Relaxed point defects in PbMg39O40 (Fmmm)

Each is one defect in a periodic cell, named by the atoms that it adds and removes. Nearby atoms may have rearranged, and its site needn't be the most stable one. Unless it was free, the lattice is the bulk crystal's, which may come from another functional.

O in place of one Mg atom (Mg77O81Pb2, charge -4), loosely relaxed in r2SCAN:
160
Lattice="-2.9975 0 -8.4822 11.99 0 0 2.9975 -15.0129 0" pbc="T T T"
Mg 0.099 -11.868 -8.471
Mg 9.058 -11.848 -8.473
O 10.532 -10.342 -8.48
Mg 0.018 -8.96 -8.476
Mg 3.022 -8.99 -8.479
O 1.489 -7.51 -8.475
O 4.492 -7.539 -8.481
O 7.492 -7.51 -8.474
O 10.485 -7.48 -8.472
Mg 2.965 -6.065 -8.467
Mg 5.972 -6.055 -8.472
Mg -0.038 -6.028 -8.469
Mg 8.959 -6.025 -8.475
O 4.441 -4.704 -8.48
O -1.54 -4.577 -8.47
O 1.425 -4.62 -8.472
O 7.449 -4.644 -8.473
Mg -0.078 -3.084 -8.469
O 1.332 -1.715 -8.472
O 7.603 -13.103 -8.441
Mg 2.807 -3.168 -8.402
Mg 5.847 -3.119 -8.413
O 7.377 -1.942 -8.396
O 4.289 -2.125 -8.007
O 3.028 -15.01 -6.399
Mg 4.576 -13.505 -6.379
Mg 7.587 -13.485 -6.384
Mg 10.467 -13.465 -6.396
Mg 1.572 -13.437 -6.417
O 3.079 -11.88 -6.408
O 6.041 -11.936 -6.366
O 12.05 -11.903 -6.369
Mg 4.554 -10.478 -6.385
Mg 7.535 -10.498 -6.363
O 0.018 -8.964 -6.35
O 3.015 -8.964 -6.364
O 6.014 -8.978 -6.362
Mg 4.493 -7.503 -6.358
Mg 7.491 -7.511 -6.352
Mg 4.41 -4.5 -6.354
Mg 7.456 -4.536 -6.35
O 8.961 -3.083 -6.358
Mg 7.365 -1.566 -6.394
Mg -1.511 -1.535 -6.401
O 12.028 -14.974 -6.273
O 9.051 -11.916 -6.3
Mg 1.549 -10.469 -6.342
Mg 10.535 -10.48 -6.344
O 9.011 -8.97 -6.347
Mg 1.49 -7.507 -6.343
Mg 10.483 -7.503 -6.342
O 2.958 -6.057 -6.345
O 5.972 -6.056 -6.345
O -0.036 -6.039 -6.339
O 8.974 -6.036 -6.342
Mg 1.403 -4.551 -6.29
Mg 10.446 -4.519 -6.333
O -0.063 -3.089 -6.337
Mg 1.491 -1.538 -6.329
O 2.811 -3.172 -6.214
O 5.973 -3.143 -6.234
Mg 4.499 -1.52 -6.21
O 6.003 -0.002 -6.235
O 3.009 -0.015 -6.082
O 1.704 -13.262 -4.449
O 10.458 -1.581 -4.375
Mg 2.894 -14.991 -4.26
Mg 9.023 -14.955 -4.262
O 10.561 -13.478 -4.272
O 4.609 -13.379 -4.282
Mg 6.084 -11.985 -4.271
Mg 12.071 -12.023 -4.263
Mg 3.132 -11.926 -4.326
O 1.553 -10.403 -4.25
O 4.547 -10.419 -4.266
Mg 6.021 -8.993 -4.255
Mg 8.976 -3.02 -4.265
O 7.47 -1.578 -4.276
Mg 8.995 -0.027 -4.343
O 7.549 -13.434 -4.226
Mg 9.081 -12.023 -4.186
O 10.535 -10.461 -4.234
O 7.522 -10.447 -4.249
Mg 3.021 -8.975 -4.25
Mg 9.013 -9.011 -4.235
Mg 12.008 -8.999 -4.23
O 1.492 -7.496 -4.234
O 4.491 -7.506 -4.24
O 7.489 -7.512 -4.238
O 10.487 -7.507 -4.233
Mg -0.04 -6.011 -4.209
Mg 2.962 -6.016 -4.237
Mg 5.966 -6.026 -4.246
Mg 8.966 -6.016 -4.221
O 1.429 -4.581 -4.192
O 4.444 -4.59 -4.217
O 7.456 -4.578 -4.22
O 10.448 -4.555 -4.22
Mg 5.914 -3.09 -4.238
Mg -0.078 -2.975 -4.191
Mg 2.904 -3.041 -4.215
O 1.445 -1.551 -4.219
O 4.423 -1.634 -4.203
Mg 5.983 -14.993 -4.146
O 12.678 -14.664 -2.663
O 3.313 -14.813 -2.365
O 5.806 -0.143 -2.365
Mg 7.238 -1.692 -2.293
Mg 13.766 -13.257 -2.248
O 6.044 -11.912 -2.153
O 12.105 -11.88 -2.166
O 3.121 -11.836 -2.154
Mg 4.559 -10.446 -2.15
O 8.872 -3.119 -2.154
O 6.032 -15.003 -2.087
Mg 7.609 -13.509 -2.103
Mg 4.651 -13.416 -2.149
O 8.987 -11.909 -2.126
Mg 7.532 -10.489 -2.137
Mg 10.528 -10.535 -2.123
Mg 1.549 -10.424 -2.137
O 6.01 -8.973 -2.128
O 9.007 -8.976 -2.131
O 12.009 -8.956 -2.126
O 3.022 -8.944 -2.126
Mg 1.49 -7.489 -2.122
Mg 4.492 -7.502 -2.126
Mg 7.494 -7.52 -2.123
Mg 10.485 -7.508 -2.118
O 5.961 -6.059 -2.121
O 8.97 -6.054 -2.121
O 2.968 -6.035 -2.111
O 11.963 -6.035 -2.108
Mg 4.429 -4.556 -2.126
Mg 7.444 -4.582 -2.1
Mg 1.443 -4.521 -2.119
Mg 10.443 -4.483 -2.099
O -0.015 -3.075 -2.105
O 2.935 -3.083 -2.132
O 5.897 -3.137 -2.117
Mg 4.392 -1.557 -2.112
Mg 1.428 -1.495 -2.135
Mg 11.096 -13.736 -1.901
Mg 9.869 -1.359 -1.809
O 8.183 -0.544 -1.196
Pb 11.685 0.001 -0.13
Mg 6.059 -15.003 -0.006
O 4.605 -13.346 -0.005
O 7.41 -13.326 -0.011
O 13.554 -13.056 0
Mg 9.013 -11.967 -0.033
Mg 6.046 -11.922 -0.009
O 4.539 -10.41 -0.005
O 7.529 -10.423 -0.013
O 10.534 -10.373 -0.004
Mg 9.018 -8.995 -0.009
Mg 12.006 -8.957 0
Mg 11.947 -3.096 -0.01
O 1.544 -1.642 0.001
Pb 6.389 -0.118 -0.042

O in place of one Mg atom (Mg77O81Pb2, charge +1, atomic moments summing to 0.9 μB), loosely relaxed in r2SCAN:
160
Lattice="-2.9975 0 -8.4822 11.99 0 0 2.9975 -15.0129 0" pbc="T T T"
O 4.426 -13.435 -8.481
Mg 0.035 -11.876 -8.468
Mg 5.982 -11.898 -8.476
O 1.519 -10.484 -8.48
O 10.508 -10.453 -8.481
O 7.5 -10.425 -8.48
Mg 0.004 -8.97 -8.478
Mg 3.006 -8.991 -8.479
Mg 6.002 -8.976 -8.479
Mg 8.992 -8.973 -8.476
O -1.499 -7.496 -8.475
O 1.496 -7.516 -8.477
O 4.494 -7.526 -8.478
O 7.494 -7.496 -8.475
Mg 2.992 -6.056 -8.472
Mg -0.007 -6.029 -8.473
Mg 5.987 -6.035 -8.471
Mg 8.983 -6.033 -8.473
O 1.47 -4.561 -8.468
O 4.479 -4.606 -8.472
O -1.5 -4.525 -8.472
O 7.487 -4.547 -8.471
Mg -0.004 -3.078 -8.473
Mg 5.987 -3.076 -8.468
Mg 9.008 -3.131 -8.467
O 1.407 -1.595 -8.474
O -1.495 -1.505 -8.477
Mg 0.056 -0.003 -8.478
Mg 2.931 -3.157 -8.435
O 7.611 -1.709 -8.431
O 4.412 -1.894 -8.35
O 3.011 -11.978 -6.37
O 9.006 -11.961 -6.354
O 12.011 -11.982 -6.368
Mg 4.509 -10.477 -6.354
Mg 7.498 -10.477 -6.36
Mg 10.498 -10.467 -6.351
O 0.007 -8.992 -6.359
O 3.002 -9 -6.358
O 5.997 -8.998 -6.355
O 8.999 -8.988 -6.355
Mg 1.498 -7.506 -6.352
Mg 4.496 -7.512 -6.354
Mg 7.492 -7.508 -6.352
Mg 10.489 -7.502 -6.351
O -0.008 -6.016 -6.35
O 8.991 -6.013 -6.353
Mg 4.48 -4.547 -6.352
O -0.013 0 -6.371
O 11.983 -15.003 -6.341
Mg 4.506 -13.479 -6.343
Mg 7.562 -13.472 -6.334
Mg 10.399 -13.46 -6.343
Mg 1.547 -13.435 -6.336
O 5.99 -11.987 -6.347
Mg 1.512 -10.466 -6.35
O 2.985 -6.03 -6.35
O 5.991 -6.028 -6.349
Mg 1.48 -4.543 -6.327
Mg 7.486 -4.543 -6.343
Mg 10.486 -4.538 -6.336
O 2.948 -3.059 -6.309
O 5.999 -3.059 -6.322
O -0.019 -3.026 -6.346
O 9.003 -3.023 -6.341
Mg -1.47 -1.565 -6.321
Mg 4.54 -1.562 -6.303
Mg 7.395 -1.555 -6.328
Mg 1.489 -1.545 -6.329
O 2.99 -0.006 -6.223
O 5.995 -0.006 -6.242
Mg 2.983 -15.002 -4.276
Mg 8.988 -15.007 -4.253
Mg 11.961 -15.002 -4.335
O 1.533 -13.454 -4.284
O 10.499 -13.457 -4.268
Mg 3.026 -11.957 -4.26
Mg 6.013 -11.983 -4.254
Mg 11.997 -11.957 -4.268
Mg 8.981 -3.051 -4.25
O 4.491 -13.498 -4.23
O 7.488 -13.478 -4.221
Mg 8.998 -11.971 -4.23
O 1.515 -10.476 -4.245
O 4.506 -10.49 -4.243
O 7.499 -10.49 -4.241
O 10.501 -10.477 -4.243
Mg 3.004 -8.985 -4.242
Mg 6.001 -8.997 -4.243
Mg 8.995 -8.992 -4.241
Mg 11.992 -8.982 -4.239
O 1.497 -7.502 -4.236
O 4.494 -7.513 -4.236
O 7.493 -7.513 -4.237
O 10.492 -7.502 -4.238
Mg -0.008 -6.017 -4.231
Mg 2.991 -6.023 -4.237
Mg 5.987 -6.031 -4.238
Mg 8.986 -6.025 -4.233
O 1.479 -4.524 -4.223
O 4.479 -4.539 -4.231
O 7.482 -4.535 -4.229
O 10.487 -4.522 -4.233
Mg 5.965 -3.066 -4.23
Mg -0.017 -3.026 -4.216
Mg 2.98 -3.042 -4.239
O 1.47 -1.505 -4.223
O 4.475 -1.548 -4.211
O 7.51 -1.531 -4.218
O 10.47 -1.5 -4.238
Mg 3.008 -0.001 -4.2
O 12.181 -14.655 -2.446
O 5.971 -0.014 -2.256
O 2.997 -14.994 -2.162
Mg 4.553 -13.454 -2.163
Mg 13.542 -13.299 -2.172
Mg 7.422 -1.717 -2.155
Mg 1.509 -1.554 -2.159
Mg 7.498 -13.472 -2.136
Mg 10.563 -13.397 -2.149
O 3.045 -11.958 -2.13
O 6.001 -11.986 -2.119
O 8.998 -11.98 -2.131
O 12.024 -11.902 -2.136
Mg 4.514 -10.47 -2.134
Mg 7.503 -10.481 -2.132
Mg 10.501 -10.455 -2.12
Mg 1.505 -10.426 -2.13
O 3.004 -8.988 -2.118
O 5.998 -9.005 -2.121
O 8.995 -8.997 -2.123
O 11.997 -8.968 -2.122
Mg 1.496 -7.491 -2.119
Mg 4.496 -7.51 -2.121
Mg 7.494 -7.521 -2.12
Mg 10.489 -7.502 -2.118
O 2.987 -6.017 -2.114
O 5.983 -6.037 -2.117
O 8.989 -6.038 -2.119
O 11.985 -6.006 -2.112
Mg 4.477 -4.552 -2.124
Mg 7.484 -4.587 -2.107
Mg 1.487 -4.533 -2.126
Mg 10.479 -4.543 -2.12
O 5.947 -3.07 -2.117
O 8.977 -3.095 -2.135
O -0.014 -3.006 -2.113
O 2.968 -3.032 -2.111
Mg 4.454 -1.553 -2.13
Mg 10.365 -1.557 -2.116
O 2.983 -0.002 -2.107
O 8.674 -0.47 -1.32
O 4.507 -13.5 -0.001
O 13.59 -13.31 -0.017
O 10.49 -13.192 0
Mg 6.022 -11.936 -0.001
Mg 12.007 -11.92 -0.001
O 7.498 -10.472 -0.001
Pb 6.31 -0.023 -0.025
Pb 11.853 0 -0.015

O in place of one Mg atom (Mg77O81Pb2, charge -1, atomic moments summing to 0.9 μB), relaxed in r2SCAN:
160
Lattice="-2.9975 0 -8.4822 11.99 0 0 2.9975 -15.0129 0" pbc="T T T"
Mg 0.035 -11.888 -8.477
Mg 5.957 -11.901 -8.473
Mg 0 -8.966 -8.479
Mg 2.997 -8.994 -8.48
Mg 5.992 -8.982 -8.48
Mg 8.99 -8.962 -8.477
O -1.496 -7.486 -8.474
O 1.497 -7.508 -8.477
O 4.491 -7.535 -8.476
O 7.492 -7.513 -8.473
Mg 2.995 -6.055 -8.469
Mg 5.994 -6.061 -8.465
Mg -0.002 -6.025 -8.47
Mg 8.992 -6.043 -8.466
O -1.485 -4.56 -8.466
O 1.481 -4.568 -8.467
O 4.486 -4.647 -8.462
O 7.501 -4.639 -8.461
Mg -0.003 -3.065 -8.47
O -1.419 -1.611 -8.475
O 1.413 -1.617 -8.471
Mg -0.002 -0.003 -8.475
Mg 5.996 -3.153 -8.448
Mg 2.941 -3.147 -8.438
Mg 9.046 -3.141 -8.44
O 4.461 -1.951 -8.378
O 7.527 -1.944 -8.375
Mg 1.508 -13.458 -6.374
Mg 4.498 -13.484 -6.351
Mg 7.559 -13.47 -6.351
Mg 10.406 -13.445 -6.376
O 3.008 -11.956 -6.361
O 5.98 -11.971 -6.353
O 12.003 -11.945 -6.37
Mg 1.506 -10.472 -6.353
Mg 4.493 -10.484 -6.353
Mg 7.484 -10.476 -6.363
Mg 10.49 -10.464 -6.364
O 0.006 -8.975 -6.358
O 2.998 -8.989 -6.36
O 5.986 -8.994 -6.354
O 8.989 -8.976 -6.354
Mg 4.494 -7.514 -6.351
O -0.002 -0.004 -6.367
O 8.978 -11.928 -6.342
Mg 1.498 -7.505 -6.35
Mg 7.491 -7.511 -6.349
Mg 10.491 -7.502 -6.348
O 0.002 -6.021 -6.347
O 2.989 -6.035 -6.345
O 5.991 -6.045 -6.34
O 8.999 -6.03 -6.341
Mg 1.489 -4.535 -6.324
Mg 4.487 -4.546 -6.337
Mg 7.498 -4.548 -6.335
Mg 10.5 -4.537 -6.322
O 2.961 -3.07 -6.311
O 5.995 -3.096 -6.277
O 9.025 -3.068 -6.309
O -0.003 -3.044 -6.324
Mg 4.561 -1.566 -6.324
Mg 7.423 -1.573 -6.337
Mg -1.494 -1.544 -6.347
Mg 1.496 -1.537 -6.333
O 5.997 -0.009 -6.252
O 2.986 -0.006 -6.178
O 9.009 -0.002 -6.232
Mg 2.977 -14.995 -4.288
Mg 9.011 -14.999 -4.26
Mg 11.974 -14.999 -4.301
O 1.53 -13.416 -4.305
O 10.466 -13.405 -4.29
Mg 3.01 -11.969 -4.264
Mg 5.995 -11.993 -4.255
Mg 8.979 -11.961 -4.253
Mg 11.987 -11.955 -4.279
O 1.51 -10.448 -4.253
O 10.484 -10.446 -4.254
O 4.5 -13.475 -4.242
O 7.483 -13.465 -4.224
O 4.497 -10.474 -4.247
O 7.483 -10.472 -4.247
Mg 2.999 -8.988 -4.243
Mg 5.992 -9 -4.244
Mg 8.989 -8.991 -4.247
Mg 11.99 -8.982 -4.244
O 1.501 -7.497 -4.237
O 4.493 -7.512 -4.235
O 7.489 -7.515 -4.236
O 10.493 -7.501 -4.238
Mg 0.001 -6.017 -4.228
Mg 2.996 -6.018 -4.233
Mg 5.991 -6.028 -4.235
Mg 8.992 -6.027 -4.229
O 4.487 -4.55 -4.222
O 7.489 -4.559 -4.222
O 1.494 -4.538 -4.223
O 10.504 -4.547 -4.223
Mg 8.994 -3.052 -4.233
Mg 0.003 -3.025 -4.224
Mg 2.993 -3.027 -4.234
Mg 5.989 -3.048 -4.209
O 4.49 -1.552 -4.209
O 7.519 -1.55 -4.191
O 1.491 -1.531 -4.227
O 10.474 -1.532 -4.21
Mg 3.006 0 -4.19
O 11.99 -14.502 -2.443
O 3.004 -14.994 -2.307
O 8.989 -15.004 -2.286
Mg 10.474 -13.305 -2.15
Mg 13.505 -13.301 -2.16
O 11.991 -11.831 -2.175
Mg 4.51 -13.474 -2.137
Mg 7.478 -13.475 -2.13
O 5.992 -11.967 -2.141
O 3.025 -11.934 -2.145
O 8.962 -11.939 -2.14
Mg 4.503 -10.478 -2.139
Mg 7.484 -10.482 -2.138
Mg 1.498 -10.425 -2.132
Mg 10.49 -10.43 -2.133
O 3.002 -8.974 -2.125
O 5.991 -8.996 -2.123
O 8.984 -8.989 -2.128
O 11.991 -8.946 -2.128
Mg 1.499 -7.491 -2.12
Mg 4.495 -7.509 -2.121
Mg 7.491 -7.524 -2.122
Mg 10.49 -7.506 -2.12
O 8.991 -6.064 -2.118
O 2.996 -6.021 -2.113
O 5.986 -6.042 -2.115
O 11.996 -6.022 -2.114
Mg 7.493 -4.588 -2.105
Mg 10.492 -4.579 -2.106
Mg 1.503 -4.53 -2.124
Mg 4.485 -4.541 -2.123
O 8.994 -3.168 -2.138
O 0.019 -3.056 -2.115
O 5.973 -3.072 -2.109
O 2.993 -3.048 -2.128
Mg 7.506 -1.695 -2.083
Mg 10.479 -1.688 -2.097
Mg 1.509 -1.53 -2.128
Mg 4.481 -1.54 -2.12
O 2.996 -0.002 -2.107
O 8.996 -0.538 -1.419
O 4.572 -13.404 -0.007
O 7.414 -13.41 -0.002
O 10.494 -13.135 -0.024
O 13.484 -13.125 -0.023
Mg 5.996 -11.951 -0.003
Mg 11.984 -11.871 -0.016
O 4.505 -10.451 -0.004
O 7.484 -10.461 -0.003
O 10.48 -10.395 -0.002
O 13.495 -10.383 -0.002
Pb 6.325 -0.023 -0.013
Pb 11.65 -0.019 -0.035

O in place of one Mg atom (Mg77O81Pb2, charge -3, atomic moments summing to 0.9 μB), relaxed in r2SCAN:
160
Lattice="-2.9975 0 -8.4822 11.99 0 0 2.9975 -15.0129 0" pbc="T T T"
O 10.518 -13.057 -8.481
Mg 0.071 -11.879 -8.472
O 10.516 -10.348 -8.48
Mg 0.009 -8.962 -8.477
Mg 3.012 -8.994 -8.481
Mg 8.999 -8.958 -8.479
O -1.501 -7.478 -8.474
O 1.493 -7.509 -8.476
O 4.492 -7.54 -8.48
O 7.491 -7.508 -8.475
Mg 2.98 -6.061 -8.47
Mg 5.982 -6.054 -8.474
Mg -0.022 -6.023 -8.472
Mg 8.973 -6.028 -8.475
O 4.461 -4.686 -8.478
O -1.517 -4.567 -8.473
O 1.45 -4.599 -8.47
O 7.469 -4.644 -8.475
Mg -0.045 -3.071 -8.474
Mg 5.924 -3.12 -8.454
O 1.366 -1.683 -8.472
O -1.43 -1.636 -8.479
O 7.547 -13.09 -8.446
Mg 2.86 -3.16 -8.419
O 7.45 -1.95 -8.414
O 4.362 -2.064 -8.171
Mg 4.542 -13.49 -6.371
Mg 7.579 -13.474 -6.375
Mg 10.437 -13.453 -6.394
Mg 1.542 -13.447 -6.397
O 3.044 -11.914 -6.377
O 6.008 -11.946 -6.35
O 12.032 -11.919 -6.362
Mg 4.524 -10.483 -6.364
Mg 7.513 -10.492 -6.358
Mg 10.515 -10.476 -6.35
O 0.014 -8.967 -6.351
O 3.007 -8.976 -6.36
O 6.001 -8.985 -6.355
Mg 4.494 -7.51 -6.354
Mg 7.491 -7.51 -6.35
Mg 4.453 -4.526 -6.352
Mg 7.476 -4.536 -6.352
Mg 7.388 -1.566 -6.391
Mg -1.505 -1.536 -6.377
O 0.021 0.001 -6.389
O 12.029 -14.994 -6.251
O 9.02 -11.916 -6.304
Mg 1.528 -10.472 -6.344
O 9.002 -8.97 -6.347
Mg 1.494 -7.505 -6.346
Mg 10.487 -7.501 -6.345
O 5.98 -6.051 -6.344
O -0.019 -6.028 -6.343
O 2.972 -6.047 -6.345
O 8.985 -6.031 -6.343
Mg 1.445 -4.538 -6.304
Mg 10.472 -4.523 -6.331
O -0.035 -3.068 -6.327
O 2.889 -3.127 -6.261
O 5.983 -3.122 -6.256
O 8.992 -3.075 -6.34
Mg 4.522 -1.555 -6.273
Mg 1.494 -1.538 -6.336
O 6.003 -0.005 -6.248
O 2.995 -0.014 -6.121
O 1.626 -13.347 -4.382
Mg 2.969 -14.982 -4.298
Mg 9.013 -14.986 -4.276
O 10.523 -13.457 -4.271
O 4.556 -13.427 -4.266
Mg 3.067 -11.955 -4.289
Mg 6.041 -11.995 -4.261
Mg 12.032 -12.003 -4.263
O 4.522 -10.446 -4.252
Mg 8.983 -3.029 -4.262
O 10.475 -1.556 -4.289
Mg 8.984 0.001 -4.34
Mg 6.002 -15.003 -4.17
O 7.517 -13.452 -4.228
Mg 9.043 -12.009 -4.204
O 7.507 -10.461 -4.241
O 10.514 -10.457 -4.239
O 1.533 -10.427 -4.247
Mg 3.01 -8.984 -4.243
Mg 6.008 -9 -4.246
Mg 9.003 -9.007 -4.239
Mg 11.999 -8.995 -4.233
O 1.495 -7.496 -4.235
O 4.491 -7.509 -4.237
O 7.489 -7.514 -4.237
O 10.489 -7.504 -4.235
Mg -0.023 -6.009 -4.218
Mg 2.978 -6.015 -4.235
Mg 5.979 -6.025 -4.242
Mg 8.978 -6.018 -4.227
O 1.459 -4.56 -4.209
O 4.465 -4.571 -4.221
O 7.472 -4.569 -4.224
O 10.471 -4.55 -4.225
Mg 5.955 -3.064 -4.23
Mg -0.045 -2.986 -4.202
Mg 2.949 -3.03 -4.224
O 4.463 -1.59 -4.21
O 7.491 -1.569 -4.244
O 1.477 -1.545 -4.23
O 12.414 -14.677 -2.567
O 3.174 -14.906 -2.363
O 5.922 -0.063 -2.346
Mg 13.627 -13.296 -2.185
O 3.073 -11.89 -2.151
O 6.021 -11.942 -2.152
O 12.052 -11.876 -2.169
O 8.922 -3.113 -2.162
Mg 7.368 -1.686 -2.199
O 6.022 -15.009 -2.099
Mg 4.573 -13.457 -2.143
Mg 7.562 -13.494 -2.115
O 8.994 -11.942 -2.128
Mg 4.532 -10.469 -2.144
Mg 7.514 -10.496 -2.138
Mg 10.509 -10.506 -2.125
Mg 1.524 -10.434 -2.13
O 3.012 -8.959 -2.125
O 6.001 -8.985 -2.125
O 8.997 -8.986 -2.13
O 12.001 -8.954 -2.128
Mg 1.493 -7.489 -2.121
Mg 4.492 -7.506 -2.124
Mg 7.493 -7.522 -2.124
Mg 10.487 -7.507 -2.12
O 5.971 -6.051 -2.121
O 8.979 -6.053 -2.124
O 2.98 -6.028 -2.114
O 11.977 -6.025 -2.114
Mg 7.466 -4.579 -2.105
Mg 1.467 -4.516 -2.126
Mg 4.455 -4.543 -2.128
Mg 10.468 -4.508 -2.107
O 2.962 -3.066 -2.136
O 5.935 -3.101 -2.117
O -0.014 -3.049 -2.116
Mg 1.455 -1.505 -2.133
Mg 4.447 -1.538 -2.114
Mg 10.801 -13.61 -2.01
Mg 10.171 -1.443 -2.008
O 8.404 -0.527 -1.081
Pb 11.657 -0.001 -0.074
Mg 6.021 -15.01 -0.001
O 4.597 -13.358 -0.005
O 7.406 -13.352 -0.004
Mg 6.023 -11.938 -0.006
Mg 8.982 -11.934 -0.014
Mg 12.017 -11.854 -0.002
O 4.523 -10.426 -0.004
O 7.51 -10.44 -0.008
O 10.51 -10.371 0
Mg 9.006 -8.99 -0.003
Mg 11.995 -3.105 0
Pb 6.357 -0.062 -0.017

O in place of one Pb atom (Mg78O81Pb, charge -2), loosely relaxed in r2SCAN:
160
Lattice="-2.9975 0 -8.4822 11.99 0 0 2.9975 -15.0129 0" pbc="T T T"
Pb 6.016 -15.003 -8.48
O 10.412 -13.305 -8.48
Mg 5.999 -6.044 -8.48
Mg 8.993 -5.996 -8.481
Mg 9.017 -2.915 -8.474
O -1.388 -1.639 -8.47
O 7.309 -1.885 -8.065
O 3.011 -15.003 -6.399
O 8.995 -14.997 -6.371
Mg 1.437 -13.533 -6.433
Mg 10.558 -13.52 -6.434
O 5.998 -11.972 -6.373
O 11.994 -11.967 -6.367
Mg 1.497 -10.505 -6.364
Mg 4.488 -10.49 -6.361
Mg 7.501 -10.486 -6.359
Mg 10.497 -10.5 -6.364
O 0.001 -8.99 -6.359
O 2.996 -8.985 -6.363
O 5.996 -8.99 -6.359
O 8.992 -8.979 -6.359
Mg 1.494 -7.511 -6.36
Mg 4.494 -7.511 -6.356
Mg 7.497 -7.5 -6.358
Mg 10.492 -7.503 -6.362
O 0 -6.024 -6.361
O 2.995 -6.024 -6.355
O 5.992 -6.033 -6.355
O 8.993 -6.015 -6.354
Mg 1.493 -4.522 -6.359
Mg 7.5 -4.498 -6.357
Mg 10.495 -4.503 -6.355
O 3 -3.036 -6.367
Mg -1.551 -1.467 -6.425
Mg 4.465 -13.456 -6.35
Mg 7.535 -13.455 -6.342
O 2.995 -11.95 -6.341
O 8.993 -11.941 -6.327
Mg 4.489 -4.534 -6.332
O 0.012 -3.06 -6.333
O 5.968 -3.094 -6.281
O 9.022 -3.049 -6.316
Mg 4.547 -1.553 -6.342
Mg 1.468 -1.543 -6.343
O 11.986 -15.007 -6.2
Mg 7.571 -1.463 -6.217
O 3.009 0 -6.135
Mg 3.01 -14.977 -4.322
Mg 8.986 -14.984 -4.299
O 1.499 -13.464 -4.267
O 4.508 -13.451 -4.266
O 10.493 -13.461 -4.256
Mg 12.009 -12 -4.255
Mg 0.011 -3.005 -4.257
O 10.497 -1.524 -4.289
Mg 5.973 -15.01 -4.173
Mg 12.007 -14.958 -4.222
O 7.496 -13.459 -4.241
Mg 2.985 -12.007 -4.244
Mg 5.985 -11.995 -4.248
Mg 9.009 -11.99 -4.25
O 1.501 -10.47 -4.248
O 4.496 -10.472 -4.249
O 7.494 -10.472 -4.243
O 10.494 -10.47 -4.244
Mg 2.995 -9.005 -4.244
Mg 5.993 -9.002 -4.242
Mg 8.997 -8.999 -4.246
Mg 11.992 -9.001 -4.244
O 1.498 -7.504 -4.243
O 4.495 -7.507 -4.242
O 7.495 -7.504 -4.241
O 10.493 -7.501 -4.242
Mg 0.002 -6.006 -4.241
Mg 2.991 -6.012 -4.234
Mg 5.996 -6.014 -4.242
Mg 8.999 -6.008 -4.242
O 1.501 -4.532 -4.245
O 4.489 -4.544 -4.228
O 7.501 -4.534 -4.226
O 10.501 -4.535 -4.232
Mg 2.982 -3.001 -4.233
Mg 5.99 -3.025 -4.22
Mg 9.019 -3.024 -4.246
O 1.497 -1.535 -4.25
O 4.499 -1.54 -4.236
O 7.5 -1.54 -4.215
O 3.042 -14.942 -2.378
O 8.981 -15.002 -2.345
Mg 10.545 -1.456 -2.287
Mg 10.538 -13.452 -2.155
O 5.992 -11.952 -2.161
O 11.993 -11.941 -2.165
O 2.999 -3.056 -2.153
O 6.002 -15.004 -2.099
O 11.963 -14.987 -2.142
Mg 4.445 -13.513 -2.078
Mg 7.462 -13.458 -2.144
Mg 13.568 -13.537 -2.059
O 3.002 -11.96 -2.131
O 8.996 -11.971 -2.124
Mg 1.503 -10.502 -2.127
Mg 4.492 -10.502 -2.13
Mg 7.489 -10.49 -2.131
Mg 10.503 -10.483 -2.133
O 2.998 -8.989 -2.13
O 5.995 -8.985 -2.127
O 8.994 -8.987 -2.129
O 11.991 -8.977 -2.128
Mg 1.498 -7.502 -2.122
Mg 4.492 -7.511 -2.125
Mg 7.495 -7.508 -2.128
Mg 10.497 -7.499 -2.126
O 2.994 -6.026 -2.121
O 5.994 -6.025 -2.126
O 8.992 -6.023 -2.123
O 11.994 -6.013 -2.126
Mg 1.496 -4.494 -2.124
Mg 4.485 -4.525 -2.125
Mg 7.496 -4.53 -2.136
Mg 10.509 -4.506 -2.117
O -0.005 -3.029 -2.136
O 6.002 -3.038 -2.116
O 9.026 -3.031 -2.141
Mg 4.454 -1.543 -2.14
Mg 7.536 -1.528 -2.148
Mg 1.399 -1.436 -2.04
O 10.989 -0.915 -0.497
Mg 5.811 -15.003 -0.005
Mg 12.234 -14.973 -0.013
O 4.567 -13.375 -0.009
O 7.381 -13.3 -0.008
O 10.619 -13.286 -0.006
Mg 3.002 -12.067 -0.007
Mg 5.955 -11.94 -0.005
Mg 8.997 -11.931 -0.006
Mg 12.027 -11.909 -0.006
O 4.495 -10.453 -0.006
O 7.496 -10.442 -0.007
O 10.491 -10.433 -0.005
O 13.49 -10.429 -0.003
Mg 2.997 -9.008 -0.003
Mg 5.993 -8.995 -0.004
Mg 8.994 -8.99 -0.003
Mg 11.994 -8.976 -0.003
O 1.498 -7.498 0
O 4.497 -7.51 -0.002
O 7.493 -7.51 -0.002
O 10.49 -7.506 -0.001
Mg 2.991 -6.026 -0.001
Mg 5.989 -6.031 -0.001
O 4.495 -4.575 -0.003
O 7.48 -4.589 -0.003
O 10.483 -4.582 -0.002
O 1.494 -4.549 0
Mg 8.947 -3.178 -0.004
Mg 2.969 -3.072 -0.001
Mg 5.984 -3.079 -0.002
O 4.397 -1.711 -0.006
O 7.624 -1.727 -0.018
